Relaxed crystal structures

TiTa2C3 (P-3m1), relaxed in r2SCAN:
{"group": "P-3m1", "cell": {"a": 3.13, "c": 7.642}, "sites": [["Ti", "1a", 0, 0, 0], ["Ta", "2d", "1/3", "2/3", 0.6707], ["C", "2d", "1/3", "2/3", 0.1637], ["C", "1b", 0, 0, 0.5]]}

TaNiGe (Pnma), relaxed in OFR2:
{"group": "Pnma", "cell": {"a": 6.231, "b": 3.735, "c": 7.135}, "sites": [["Ta", "4c", 0.0142, 0.25, 0.6757], ["Ni", "4c", 0.166, 0.25, 0.0748], ["Ge", "4c", 0.2871, 0.25, 0.387]]}

TaNiGe (F-43m), relaxed in r2SCAN:
{"group": "F-43m", "cell": {"a": 5.703}, "sites": [["Ta", "4a", 0, 0, 0], ["Ni", "4c", 0.25, 0.25, 0.25], ["Ge", "4b", 0.5, 0.5, 0.5]]}

TaCoAs (Pnma), relaxed in r2SCAN:
{"group": "Pnma", "cell": {"a": 6.269, "b": 3.695, "c": 7.139}, "sites": [["Ta", "4c", 0.0202, 0.25, 0.669], ["Co", "4c", 0.1476, 0.25, 0.0675], ["As", "4c", 0.281, 0.25, 0.378]]}

Ta2CoNiGe2 (Pmn21), relaxed in r2SCAN:
{"group": "Pmn2_1", "cell": {"a": 3.744, "b": 6.279, "c": 7.111}, "sites": [["Ta", "2a", 0, 0.7725, 0.68], ["Ta", "2a", 0, 0.2659, 0.8208], ["Co", "2a", 0, 0.8937, 0.0657], ["Ni", "2a", 0, 0.3992, 0.4357], ["Ge", "2a", 0, 0.0251, 0.3825], ["Ge", "2a", 0, 0.5229, 0.1199]]}

Ta4FeCo3Ge4 (P-43m), relaxed in r2SCAN:
{"group": "P-43m", "cell": {"a": 5.682}, "sites": [["Fe", "1a", 0, 0, 0], ["Co", "3c", 0, 0.5, 0.5], ["Ta", "4e", 0.2535, 0.2535, 0.2535], ["Ge", "4e", 0.7533, 0.7533, 0.7533]]}

Ta2FeNiGe2 (I-42d), relaxed in r2SCAN:
{"group": "I-42d", "cell": {"a": 5.689, "c": 11.359}, "sites": [["Fe", "4a", 0, 0, 0], ["Ni", "4b", 0, 0, 0.5], ["Ta", "8d", 0.2439, 0.25, 0.125], ["Ge", "8d", 0.7525, 0.25, 0.125]]}

Ta2FeNiGe2 (Pmn21), relaxed in r2SCAN:
{"group": "Pmn2_1", "cell": {"a": 3.705, "b": 6.351, "c": 7.221}, "sites": [["Ta", "2a", 0, 0.7768, 0.682], ["Ta", "2a", 0, 0.2696, 0.822], ["Fe", "2a", 0, 0.8894, 0.0734], ["Ni", "2a", 0, 0.398, 0.4396], ["Ge", "2a", 0, 0.023, 0.3842], ["Ge", "2a", 0, 0.5162, 0.1254]]}

Ta2FeNiGe2 (P21/m), relaxed in r2SCAN:
{"group": "P2_1/m", "cell": {"a": 6.364, "b": 3.625, "c": 7.412, "beta": 90.76}, "sites": [["Ta", "2e", 0.0197, 0.25, 0.6664], ["Ta", "2e", 0.5344, 0.25, 0.8336], ["Fe", "2e", 0.1402, 0.25, 0.065], ["Ni", "2e", 0.652, 0.25, 0.432], ["Ge", "2e", 0.282, 0.25, 0.3797], ["Ge", "2e", 0.7682, 0.25, 0.1349]]}
